Relaxed surfaces of AlGa3P4 (P-43m)

Miller indices refer to the conventional cell with roughly a = 5.5 Å. A slab's termination, or an adsorbate's site, needn't be the most stable one. Unless it was free, the lattice is the bulk crystal's, which may come from another functional.

A (110) slab (3 Al, 9 Ga and 12 P atoms), relaxed in r2SCAN with the first 8 atoms held:
24
Lattice="5.4598 0 0 0 7.7213 0 0 0 23.5918" pbc="T T F"
P 1.365 0 10.831
Ga 2.73 1.93 10.831
P 1.365 3.861 10.831
Ga 2.73 5.791 10.831
Al 0 0 12.761
P 4.095 1.93 12.761
Ga 0 3.861 12.761
P 4.095 5.791 12.761
P 1.234 0 6.788
P 1.253 3.861 6.802
Ga 2.368 1.923 7.399
Ga 2.368 5.799 7.399
Ga 0.033 0 8.841
Al 0.038 3.861 8.832
P 4.129 1.93 8.91
P 4.129 5.791 8.91
P 1.391 0 14.686
P 1.392 3.861 14.691
Ga 2.762 1.931 14.753
Ga 2.762 5.79 14.753
Ga 5.097 0 16.213
Al 5.093 3.861 16.212
P 3.963 1.926 16.802
P 3.963 5.795 16.802

A (100) slab (3 Al, 9 Ga and 12 P atoms), relaxed in r2SCAN:
24
Lattice="5.4598 0 0 0 5.4598 0 0 0 30.3194" pbc="T T F"
Ga 2.73 0 8.058
P 4.263 1.534 8.242
P 1.197 3.926 8.242
Al 0 0 9.672
Ga 2.73 2.73 9.699
P 1.358 1.361 11.068
P 4.102 4.099 11.068
Ga 2.73 0 12.428
Ga 0 2.73 12.433
P 4.093 1.364 13.796
P 1.366 4.096 13.796
Al 0 0 15.16
Ga 2.73 2.73 15.16
P 1.364 1.366 16.523
P 4.096 4.093 16.523
Ga 2.73 0 17.886
Ga 0 2.73 17.891
P 4.099 1.358 19.252
P 1.361 4.102 19.252
Al 0 0 20.648
Ga 2.73 2.73 20.62
P 1.534 1.197 22.077
P 3.926 4.263 22.077
Ga 0 2.73 22.261

A (210) slab (5 Al, 15 Ga and 20 P atoms), relaxed in r2SCAN with the first 18 atoms held:
40
Lattice="5.4598 0 0 0 12.2085 0 0 0 27.3693" pbc="T T F"
P 1.365 5.494 11.243
P 4.095 11.598 11.243
Ga 0 1.221 11.853
Ga 2.73 7.325 11.853
P 4.095 3.052 12.464
P 1.365 9.156 12.464
Al 0 4.883 13.074
Ga 2.73 10.988 13.074
P 1.365 0.61 13.685
P 4.095 6.714 13.685
Ga 2.73 2.442 14.295
Ga 0 8.546 14.295
P 1.365 4.273 14.905
P 4.095 10.377 14.906
Al 0 0 15.516
Ga 2.73 6.104 15.516
P 4.095 1.831 16.126
P 1.365 7.935 16.127
P 3.856 0.771 7.452
Ga 5.409 11.524 7.998
Al 5.021 2.42 8.644
P 3.902 4.407 8.636
P 1.48 10.166 8.76
Ga 2.658 12.144 9.436
Ga 5.07 6.025 9.807
P 3.942 7.996 9.913
P 1.361 1.848 10.01
Ga 2.744 3.697 10.593
Al 5.435 9.67 10.619
Ga 2.697 9.868 16.735
Ga 0.01 3.632 16.771
P 4.102 5.488 17.351
P 1.215 11.549 17.453
Ga 2.333 1.316 17.55
Al 5.399 7.396 17.953
P 4.214 9.371 18.603
P 1.171 2.93 18.733
Ga 2.309 4.9 18.707
Ga 2.69 8.013 19.364
P 1.136 6.55 19.901

A (331) slab (9 Al, 27 Ga and 36 P atoms), relaxed in r2SCAN with the first 24 atoms held:
72
Lattice="7.7213 0 0 3.8607 16.8282 0 0 0 24.2739" pbc="T T F"
P 0 0 10.728
P 3.861 0 10.728
P 1.931 8.414 10.728
P 5.791 8.414 10.728
Ga 1.93 1.329 11.041
Ga 5.791 1.329 11.041
Al 3.861 9.743 11.041
Ga 7.721 9.743 11.041
P 3.861 5.314 11.98
P 7.721 5.314 11.981
P 5.791 13.728 11.98
P 9.652 13.728 11.98
Ga 1.93 6.643 12.294
Ga 5.791 6.643 12.294
Al 3.861 15.057 12.294
Ga 7.721 15.057 12.294
P 1.93 2.214 13.233
P 5.791 2.214 13.233
P 3.861 10.628 13.233
P 7.721 10.628 13.233
Ga 3.861 3.543 13.546
Al 7.721 3.543 13.546
Ga 5.791 11.957 13.546
Ga 9.652 11.957 13.546
P 7.721 0.798 6.826
P 5.786 9.211 6.841
P 9.657 9.211 6.841
P 3.861 0.8 6.852
Ga 1.925 1.721 7.675
Ga 5.796 1.721 7.675
Ga 3.861 10.136 7.667
Al 7.721 10.139 7.664
P 7.721 6.118 8.029
P 3.861 6.142 8.096
P 5.799 14.563 8.084
P 9.644 14.563 8.084
Ga 1.921 7.398 8.397
Ga 5.8 7.398 8.397
Ga 3.861 15.823 8.401
Al 7.721 15.849 8.442
P 1.926 3.14 9.546
P 5.795 3.14 9.546
P 3.861 11.551 9.544
P 7.721 11.551 9.533
Al 3.861 4.493 9.68
Ga 7.721 4.508 9.658
Ga 5.79 12.911 9.656
Ga 9.652 12.911 9.656
P 1.929 7.613 14.513
P 5.792 7.613 14.513
P 3.861 16.025 14.508
P 7.721 16.03 14.518
Ga 1.93 0.521 14.873
Ga 5.791 0.521 14.873
Ga 3.861 8.929 14.874
Al 7.721 8.936 14.887
Ga 1.928 5.706 15.722
Ga 5.793 5.706 15.722
Ga 3.861 14.13 15.746
Al 7.721 14.089 15.683
P 7.721 4.44 15.863
P 3.861 4.464 15.888
P 5.779 12.866 15.899
P 9.664 12.866 15.899
Al 3.861 2.354 16.879
Ga 7.721 2.353 16.916
Ga 5.782 10.77 16.904
Ga 9.661 10.77 16.904
P 1.928 1.145 17.198
P 5.794 1.145 17.198
P 3.861 9.546 17.2
P 7.721 9.571 17.193

A (110) slab (6 Al, 18 Ga and 24 P atoms), relaxed in r2SCAN:
48
Lattice="7.7213 0 0 0 10.9196 0 0 0 25.5223" pbc="T T F"
P 0 9.649 6.76
P 3.861 9.623 6.791
Ga 1.917 8.589 7.392
Ga 5.804 8.589 7.392
P 1.937 1.435 8.676
P 5.784 1.435 8.676
Ga 0 0.119 8.76
Al 3.861 0.092 8.77
P 1.924 6.735 8.863
P 5.797 6.735 8.863
Ga 0 5.57 9.368
Al 3.861 5.573 9.353
Ga 1.935 2.511 10.7
Ga 5.786 2.511 10.7
P 0 9.515 10.726
P 3.861 9.519 10.73
P 0 3.909 10.916
P 3.861 3.914 10.908
Ga 1.929 8.173 10.915
Ga 5.793 8.173 10.915
P 1.929 1.265 12.743
P 5.792 1.265 12.743
Al 0 10.806 12.699
Ga 3.861 10.811 12.703
Al 0 5.347 12.824
Ga 3.861 5.352 12.819
P 1.929 6.725 12.779
P 5.792 6.725 12.779
Ga 1.929 2.713 14.607
Ga 5.793 2.713 14.607
P 0 9.369 14.606
P 3.861 9.374 14.614
P 0 4.056 14.797
P 3.861 4.059 14.793
Ga 1.935 7.97 14.823
Ga 5.786 7.97 14.823
Ga 0 0.11 16.155
Al 3.861 0.113 16.169
P 1.924 1.276 16.659
P 5.797 1.276 16.659
Ga 0 5.578 16.762
Al 3.861 5.552 16.752
P 1.937 6.894 16.847
P 5.784 6.894 16.847
Ga 1.917 3.129 18.13
Ga 5.804 3.129 18.13
P 3.861 4.164 18.732
P 0 4.189 18.762

A (310) slab (12 Al, 36 Ga and 48 P atoms), relaxed in r2SCAN:
96
Lattice="10.9196 0 0 0 17.2654 0 0 0 24.2994" pbc="T T F"
P 4.689 4.578 7.094
P 4.694 13.206 7.095
Ga 2.181 0.581 7.627
P 1.335 2.682 7.642
P 6.318 3.097 7.613
Ga 2.163 9.224 7.623
P 1.325 11.338 7.617
P 6.306 11.706 7.599
Ga 5.191 15.117 8.248
Ga 0.464 16.196 8.25
Al 5.191 6.503 8.254
Al 0.429 7.553 8.272
P 9.432 0.067 8.512
P 9.4 8.71 8.496
Ga 2.891 4.115 8.647
P 4.198 8.595 8.625
P 4.199 17.198 8.637
Ga 2.878 12.747 8.651
Ga 7.767 4.15 9.034
Ga 7.768 12.771 9.007
Ga 10.888 10.387 9.338
Al 10.892 1.75 9.359
Al 5.486 1.8 9.477
P 1.5 5.922 9.546
Ga 5.493 10.439 9.501
P 1.51 14.565 9.551
P 6.913 6.161 9.727
P 6.915 14.776 9.724
P 9.554 3.463 10.348
P 9.547 12.093 10.333
Ga 2.808 7.731 10.448
Ga 8.331 7.92 10.404
Ga 8.332 16.546 10.402
P 4.118 3.405 10.536
P 4.113 12.044 10.539
Ga 2.809 16.362 10.468
P 1.376 0.88 11.174
P 6.83 0.918 11.237
P 1.376 9.503 11.168
Ga 0.054 5.152 11.269
P 6.83 9.555 11.256
Al 0.05 13.786 11.253
Ga 5.494 5.149 11.396
Al 5.502 13.783 11.391
Ga 8.179 2.633 12.122
P 9.623 6.908 12.102
Ga 8.178 11.277 12.125
P 9.614 15.538 12.105
Ga 2.719 2.546 12.177
P 4.155 6.907 12.194
Ga 2.719 11.168 12.174
P 4.163 15.537 12.198
Ga 0.034 0.031 12.904
Al 0.043 8.662 12.908
Ga 5.514 0.028 13.03
Al 5.51 8.659 13.046
P 1.37 12.89 13.043
P 1.37 4.261 13.062
P 6.835 4.3 13.126
P 6.836 12.942 13.132
P 9.577 1.775 13.763
Ga 8.269 6.083 13.831
P 9.573 10.401 13.761
Ga 2.872 5.899 13.898
Ga 2.871 14.525 13.895
Ga 8.268 14.714 13.851
P 4.095 1.717 13.952
P 4.088 10.352 13.966
P 1.455 7.669 14.575
P 1.453 16.284 14.572
P 6.97 7.88 14.749
Al 0.026 3.379 14.822
Ga 0.033 12.006 14.799
P 6.959 16.523 14.753
Al 5.432 3.429 14.94
Ga 5.428 12.058 14.961
Ga 2.307 1.029 15.266
Ga 2.308 9.674 15.292
Ga 8.337 9.698 15.649
Ga 8.351 1.064 15.652
P 9.659 5.247 15.663
P 9.658 13.85 15.674
P 3.973 5.113 15.788
P 3.941 13.735 15.803
Ga 5.924 6.249 16.05
Al 5.889 14.892 16.027
Al 10.651 15.942 16.046
Ga 10.65 7.328 16.052
P 0.858 2.083 16.686
P 6.794 2.498 16.658
Ga 7.641 4.599 16.672
P 0.846 10.739 16.701
P 6.784 11.107 16.682
Ga 7.623 13.221 16.676
P 10.148 0.601 17.206
P 10.153 9.239 17.205
